Relaxed structures: ZrO

In ZrO, one O atom in 18 was replaced by H, B or P. All runs used one cell of 36 atoms, in which the atoms and the lattice relaxed.

ZrO (P-62m), relaxed in HSE12:
{"group": "P-62m", "cell": {"a": 5.254, "c": 3.173}, "sites": [["O", "3g", 0, 0.4059, 0.5], ["Zr", "1b", 0, 0, 0.5], ["Zr", "2c", "1/3", "2/3", 0]]}

H substituting for O in ZrO (P-62m), 1 in 18, relaxed in r2SCAN:
36
Lattice="-2.641 -4.5705 6.3975 5.2794 0 6.3964 -2.641 4.5705 6.3975" pbc="T T T"
O -1.076 -1.849 3.191
Zr 0.013 0 3.176
O 2.152 0 3.226
O -1.076 1.849 3.191
O -1.065 -1.879 6.394
Zr -0.014 0 6.394
O 2.121 0 6.398
Zr 5.262 0 6.397
O -1.065 1.879 6.394
Zr 0.009 -3.039 7.999
Zr -2.644 -1.527 7.988
Zr 2.635 -1.526 7.997
Zr -2.644 1.527 7.988
Zr 2.635 1.526 7.997
Zr 0.009 3.039 7.999
O 1.572 -2.72 9.606
O -1.077 -1.857 9.593
O -3.125 0 9.565
Zr -0.009 0 9.597
O 2.131 0 9.598
O -1.077 1.857 9.593
O 1.572 2.72 9.606
Zr 0 -3.047 11.202
Zr -2.631 -1.535 11.191
Zr 2.636 -1.521 11.196
Zr -2.631 1.535 11.191
Zr 2.636 1.521 11.196
Zr 0 3.047 11.202
O 1.559 -2.725 12.795
O -1.088 -1.875 12.797
H -3.073 0 12.794
Zr -0.033 0 12.797
O 2.135 0 12.793
O -1.088 1.875 12.797
O 1.559 2.725 12.795
Zr 0.017 0 16.015

H substituting for O in ZrO (P-62m), 1 in 18, relaxed in PBEsol:
36
Lattice="-2.62 -4.5516 6.3268 5.2423 0 6.3278 -2.62 4.5516 6.3268" pbc="T T T"
Zr 0.013 0 3.145
O -1.069 -1.843 3.152
O 2.141 0 3.182
O -1.069 1.843 3.152
O -1.064 -1.854 6.326
Zr -0.013 0 6.324
O 2.115 0 6.329
O -1.064 1.854 6.326
Zr 0.001 -3.015 7.909
Zr -2.622 -1.519 7.901
Zr 2.62 -1.518 7.909
Zr -2.622 1.519 7.901
Zr 2.62 1.518 7.909
Zr 0.001 3.015 7.909
O 1.565 -2.705 9.502
O -1.069 -1.851 9.491
O -3.098 0 9.468
Zr -0.014 0 9.498
O 2.119 0 9.492
O -1.069 1.851 9.491
O 1.565 2.705 9.502
Zr 0.003 -3.035 11.079
Zr -2.622 -1.538 11.073
Zr 2.619 -1.515 11.074
Zr -2.622 1.538 11.073
Zr 2.619 1.515 11.074
Zr 0.003 3.035 11.079
Zr -5.221 0 12.649
O 1.555 -2.717 12.655
O -1.082 -1.872 12.656
H -3.014 0 12.656
Zr -0.034 0 12.659
O 2.12 0 12.654
O -1.082 1.872 12.656
O 1.555 2.717 12.655
Zr 0.018 0 15.832

H substituting for O in ZrO (P-62m), 1 in 18, relaxed in HSE06:
36
Lattice="-2.6327 -4.5532 6.3585 5.2606 0 6.3565 -2.6327 4.5532 6.3585" pbc="T T T"
O -1.074 -1.843 3.171
Zr 0.007 0 3.154
O 2.141 0 3.207
O -1.074 1.843 3.171
O -1.062 -1.872 6.355
Zr -0.018 0 6.354
O 2.111 0 6.359
Zr 5.234 0 6.357
O -1.062 1.872 6.355
Zr -2.636 -1.522 7.939
Zr 2.624 -1.522 7.947
Zr -2.636 1.522 7.939
Zr 2.624 1.522 7.947
Zr 0.01 -3.026 7.951
Zr 0.01 3.026 7.951
O 1.567 -2.711 9.547
O -1.075 -1.85 9.533
O -3.11 0 9.506
Zr -0.009 0 9.538
O 2.124 0 9.538
O -1.075 1.85 9.533
O 1.567 2.711 9.547
Zr -0.003 -3.035 11.134
Zr -2.618 -1.532 11.121
Zr 2.626 -1.517 11.126
Zr -2.618 1.532 11.121
Zr 2.626 1.517 11.126
Zr -0.003 3.035 11.134
O 1.551 -2.713 12.715
O -1.085 -1.868 12.72
H -3.07 0 12.719
Zr -0.031 0 12.72
O 2.129 0 12.713
O -1.085 1.868 12.72
O 1.551 2.713 12.715
Zr 0.022 0 15.919

H substituting for O in ZrO (P-62m), 1 in 18, relaxed in HSE12:
36
Lattice="-2.6305 -4.5459 6.3541 5.254 0 6.3512 -2.6305 4.5459 6.3541" pbc="T T T"
O -1.073 -1.84 3.171
Zr 0.009 0 3.151
O 2.141 0 3.205
O -1.073 1.84 3.171
O -1.06 -1.87 6.35
Zr -0.015 0 6.35
O -1.06 1.87 6.35
O 2.11 0 6.354
Zr 5.218 0 6.355
Zr 0.012 -3.023 7.943
Zr -2.634 -1.519 7.934
Zr 2.619 -1.52 7.942
Zr -2.634 1.519 7.934
Zr 2.619 1.52 7.942
Zr 0.012 3.023 7.943
O 1.563 -2.705 9.54
O -1.074 -1.848 9.524
O -3.109 0 9.5
Zr -0.009 0 9.529
O 2.122 0 9.532
O -1.074 1.848 9.524
O 1.563 2.705 9.54
Zr -0.004 -3.029 11.126
Zr -2.614 -1.528 11.113
Zr 2.622 -1.514 11.118
Zr -2.614 1.528 11.113
Zr 2.622 1.514 11.118
Zr -0.004 3.029 11.126
O 1.547 -2.705 12.707
O -1.084 -1.867 12.71
H -3.083 0 12.707
Zr -0.033 0 12.71
O 2.125 0 12.704
O -1.084 1.867 12.71
O 1.547 2.705 12.707
Zr 0.017 0 15.91

B substituting for O in ZrO (P-62m), 1 in 18, relaxed in r2SCAN:
36
Lattice="-2.6544 -4.6639 6.3264 5.3025 0 6.3237 -2.6544 4.6639 6.3264" pbc="T T T"
Zr 0.012 0 3.144
O 2.169 0 3.145
O -1.087 -1.856 3.161
O -1.087 1.856 3.161
O -1.078 -1.791 6.325
Zr 0.02 0 6.321
O 2.174 0 6.321
Zr 5.291 0 6.329
O -1.078 1.791 6.325
Zr -0.013 -3.049 7.876
Zr -2.681 -1.532 7.909
Zr 2.667 -1.541 7.911
Zr -2.681 1.532 7.909
Zr 2.667 1.541 7.911
Zr -0.013 3.049 7.876
O 1.6 -2.782 9.49
O -1.083 -1.864 9.489
O -3.16 0 9.496
Zr -0.024 0 9.476
O 2.123 0 9.5
O -1.083 1.864 9.489
O 1.6 2.782 9.49
Zr 0.023 -3.124 11.058
Zr -2.667 -1.617 11.096
Zr 2.625 -1.53 11.078
Zr 2.625 1.53 11.078
Zr -2.667 1.617 11.096
Zr 0.023 3.124 11.058
O -1.046 -1.985 12.648
B -3.025 0 12.65
O -1.046 1.985 12.648
O 1.583 -2.77 12.655
Zr -0.144 0 12.654
O 2.076 0 12.651
O 1.583 2.77 12.655
Zr 0.001 0 15.846

B substituting for O in ZrO (P-62m), 1 in 18, relaxed in PBEsol:
36
Lattice="-2.6375 -4.6356 6.2601 5.2724 0 6.259 -2.6375 4.6356 6.2601" pbc="T T T"
O -1.079 -1.844 3.125
Zr 0.014 0 3.112
O 2.159 0 3.113
O -1.079 1.844 3.125
O -1.071 -1.786 6.26
Zr 0.02 0 6.256
O 2.16 0 6.256
Zr 5.261 0 6.263
O -1.071 1.786 6.26
Zr -0.004 -3.035 7.799
Zr -2.662 -1.525 7.826
Zr 2.651 -1.532 7.829
Zr -2.662 1.525 7.826
Zr 2.651 1.532 7.829
Zr -0.004 3.035 7.799
O 1.596 -2.762 9.396
O -1.074 -1.856 9.388
O -3.139 0 9.397
Zr -0.022 0 9.382
O 2.112 0 9.401
O -1.074 1.856 9.388
O 1.596 2.762 9.396
Zr 0.023 -3.104 10.943
Zr 0.023 3.104 10.943
Zr -2.646 -1.603 10.975
Zr 2.613 -1.522 10.964
Zr 2.613 1.522 10.964
Zr -2.646 1.603 10.975
O 1.576 -2.752 12.523
O -1.042 -1.972 12.516
B -3.016 0 12.517
Zr -0.148 0 12.523
O 2.064 0 12.52
O -1.042 1.972 12.516
O 1.576 2.752 12.523
Zr 0.001 0 15.675

B substituting for O in ZrO (P-62m), 1 in 18, relaxed in HSE06:
36
Lattice="-2.6427 -4.6421 6.3026 5.2732 0 6.2974 -2.6427 4.6421 6.3026" pbc="T T T"
Zr 0 0 0.009
O -1.086 -1.85 3.149
Zr 0.012 0 3.132
O 2.159 0 3.132
O -1.086 1.85 3.149
O -1.077 -1.785 6.301
Zr 0.013 0 6.297
O 2.16 0 6.294
O -1.077 1.785 6.301
Zr -0.02 -3.023 7.845
Zr -0.02 3.023 7.845
Zr -2.674 -1.525 7.879
Zr 2.649 -1.533 7.879
Zr -2.674 1.525 7.879
Zr 2.649 1.533 7.879
Zr -0.028 0 9.435
O 1.585 -2.772 9.451
O -1.082 -1.854 9.452
O -3.142 0 9.459
O 2.112 0 9.463
O -1.082 1.854 9.452
O 1.585 2.772 9.451
Zr 0.02 -3.111 11.016
Zr 2.605 -1.52 11.035
Zr 2.605 1.52 11.035
Zr 0.02 3.111 11.016
Zr -2.658 -1.62 11.05
Zr -2.658 1.62 11.05
O 1.568 -2.759 12.606
O -1.048 -1.979 12.598
B -2.977 0 12.603
Zr -0.15 0 12.6
O 2.064 0 12.602
O -1.048 1.979 12.598
O 1.568 2.759 12.606
Zr 0.004 0 15.796

B substituting for O in ZrO (P-62m), 1 in 18, relaxed in HSE12:
36
Lattice="-2.6394 -4.6352 6.303 5.2621 0 6.296 -2.6394 4.6352 6.303" pbc="T T T"
Zr 0.004 0 0.013
Zr 0.008 0 3.131
O 2.154 0 3.132
O -1.087 -1.85 3.15
O -1.087 1.85 3.15
O -1.077 -1.783 6.301
Zr 0.01 0 6.297
O 2.156 0 6.292
O -1.077 1.783 6.301
Zr -0.026 -3.014 7.844
Zr -0.026 3.014 7.844
Zr -2.673 -1.522 7.878
Zr 2.643 -1.53 7.878
Zr -2.673 1.522 7.878
Zr 2.643 1.53 7.878
O 1.579 -2.77 9.449
Zr -0.03 0 9.433
O 1.579 2.77 9.449
O -1.084 -1.851 9.451
O -3.136 0 9.459
O 2.108 0 9.463
O -1.084 1.851 9.451
Zr 0.018 -3.107 11.016
Zr 2.596 -1.517 11.034
Zr 2.596 1.517 11.034
Zr 0.018 3.107 11.016
Zr -2.655 -1.621 11.051
Zr -2.655 1.621 11.051
O 1.561 -2.755 12.605
O -1.05 -1.978 12.598
B -2.96 0 12.605
Zr -0.152 0 12.596
O 2.058 0 12.6
O -1.05 1.978 12.598
O 1.561 2.755 12.605
Zr 0.004 0 15.8

P substituting for O in ZrO (P-62m), 1 in 18, relaxed in r2SCAN:
36
Lattice="-2.675 -4.6812 6.3693 5.3502 0 6.3693 -2.675 4.6812 6.3693" pbc="T T T"
O -1.08 -1.858 3.167
Zr 0.017 0 3.156
O 2.179 0 3.186
O -1.08 1.858 3.167
O -1.076 -1.783 6.37
Zr 0.03 0 6.366
O 2.192 0 6.367
Zr 5.116 0 6.368
O -1.076 1.783 6.37
Zr 0.047 -3.003 8.009
Zr -2.689 -1.533 7.951
Zr 2.687 -1.549 7.974
Zr -2.689 1.533 7.951
Zr 2.687 1.549 7.974
Zr 0.047 3.003 8.009
O -1.071 -1.869 9.542
O -3.195 0 9.538
O -1.071 1.869 9.542
O 1.631 -2.784 9.584
Zr 0.002 0 9.568
O 2.157 0 9.566
O 1.631 2.784 9.584
Zr 0.015 -3.13 11.141
Zr -2.645 -1.686 11.093
Zr -2.645 1.686 11.093
Zr 0.015 3.13 11.141
Zr 2.667 -1.53 11.157
Zr 2.667 1.53 11.157
O 1.571 -2.741 12.738
O -1.037 -1.969 12.739
P -3.224 0 12.735
Zr -0.075 0 12.744
O 2.105 0 12.746
O -1.037 1.969 12.739
O 1.571 2.741 12.738
Zr 0.005 0 15.934

P substituting for O in ZrO (P-62m), 1 in 18, relaxed in PBEsol:
36
Lattice="-2.657 -4.6503 6.3094 5.3138 0 6.3093 -2.657 4.6503 6.3094" pbc="T T T"
O -1.076 -1.847 3.133
Zr 0.017 0 3.125
O -1.076 1.847 3.133
O 2.17 0 3.151
O -1.07 -1.78 6.311
Zr 0.031 0 6.306
O 2.182 0 6.306
Zr 5.079 0 6.308
O -1.07 1.78 6.311
Zr 0.05 -2.982 7.937
Zr -2.67 -1.524 7.876
Zr 2.668 -1.537 7.899
Zr -2.67 1.524 7.876
Zr 2.668 1.537 7.899
Zr 0.05 2.982 7.937
O 1.621 -2.762 9.498
O -1.065 -1.859 9.452
O -3.169 0 9.452
Zr 0.002 0 9.478
O 2.146 0 9.478
O -1.065 1.859 9.452
O 1.621 2.762 9.498
Zr 0.015 -3.109 11.035
Zr -2.627 -1.675 10.985
Zr -2.627 1.675 10.985
Zr 0.015 3.109 11.035
Zr 2.651 -1.52 11.054
Zr 2.651 1.52 11.054
O 1.558 -2.718 12.619
O -1.037 -1.959 12.618
P -3.197 0 12.615
Zr -0.082 0 12.625
O 2.092 0 12.627
O -1.037 1.959 12.618
O 1.558 2.718 12.619
Zr 0.003 0 15.786

P substituting for O in ZrO (P-62m), 1 in 18, relaxed in HSE06:
36
Lattice="-2.6634 -4.6593 6.3371 5.3291 0 6.338 -2.6634 4.6593 6.3371" pbc="T T T"
Zr 0.018 0 3.14
O -1.075 -1.849 3.151
O 2.171 0 3.173
O -1.075 1.849 3.151
O -1.071 -1.778 6.337
Zr 0.028 0 6.334
O 2.179 0 6.336
Zr 5.1 0 6.335
O -1.071 1.778 6.337
Zr -2.677 -1.527 7.91
Zr 2.678 -1.541 7.934
Zr -2.677 1.527 7.91
Zr 2.678 1.541 7.934
Zr 0.048 -2.988 7.969
Zr 0.048 2.988 7.969
O 1.625 -2.771 9.536
O -1.065 -1.86 9.494
O -3.18 0 9.487
Zr 0.004 0 9.52
O 2.151 0 9.519
O -1.065 1.86 9.494
O 1.625 2.771 9.536
Zr -2.634 -1.677 11.036
Zr -2.634 1.677 11.036
Zr 0.017 -3.115 11.086
Zr 2.657 -1.523 11.102
Zr 2.657 1.523 11.102
Zr 0.017 3.115 11.086
O 1.564 -2.73 12.675
O -1.033 -1.958 12.675
P -3.208 0 12.672
Zr -0.072 0 12.681
O 2.1 0 12.683
O -1.033 1.958 12.675
O 1.564 2.73 12.675
Zr 0.007 0 15.855

P substituting for O in ZrO (P-62m), 1 in 18, relaxed in HSE12:
36
Lattice="-2.6595 -4.652 6.3317 5.3221 0 6.333 -2.6595 4.652 6.3317" pbc="T T T"
O -1.073 -1.847 3.149
Zr 0.019 0 3.137
O -1.073 1.847 3.149
O 2.169 0 3.17
O -1.069 -1.776 6.331
Zr 0.027 0 6.329
O 2.176 0 6.33
Zr 5.095 0 6.33
O -1.069 1.776 6.331
Zr -2.673 -1.525 7.903
Zr 2.675 -1.539 7.928
Zr -2.673 1.525 7.903
Zr 2.675 1.539 7.928
Zr 0.048 -2.984 7.962
Zr 0.048 2.984 7.962
O 1.622 -2.766 9.528
O -1.064 -1.858 9.487
O -3.174 0 9.479
Zr 0.005 0 9.511
O 2.15 0 9.511
O -1.064 1.858 9.487
O 1.622 2.766 9.528
Zr -2.63 -1.674 11.027
Zr -2.63 1.674 11.027
Zr 0.017 -3.11 11.077
Zr 2.654 -1.521 11.093
Zr 2.654 1.521 11.093
Zr 0.017 3.11 11.077
O 1.561 -2.726 12.664
O -1.031 -1.955 12.665
P -3.204 0 12.661
Zr -0.07 0 12.67
O 2.099 0 12.672
O -1.031 1.955 12.665
O 1.561 2.726 12.664
Zr 0.008 0 15.842
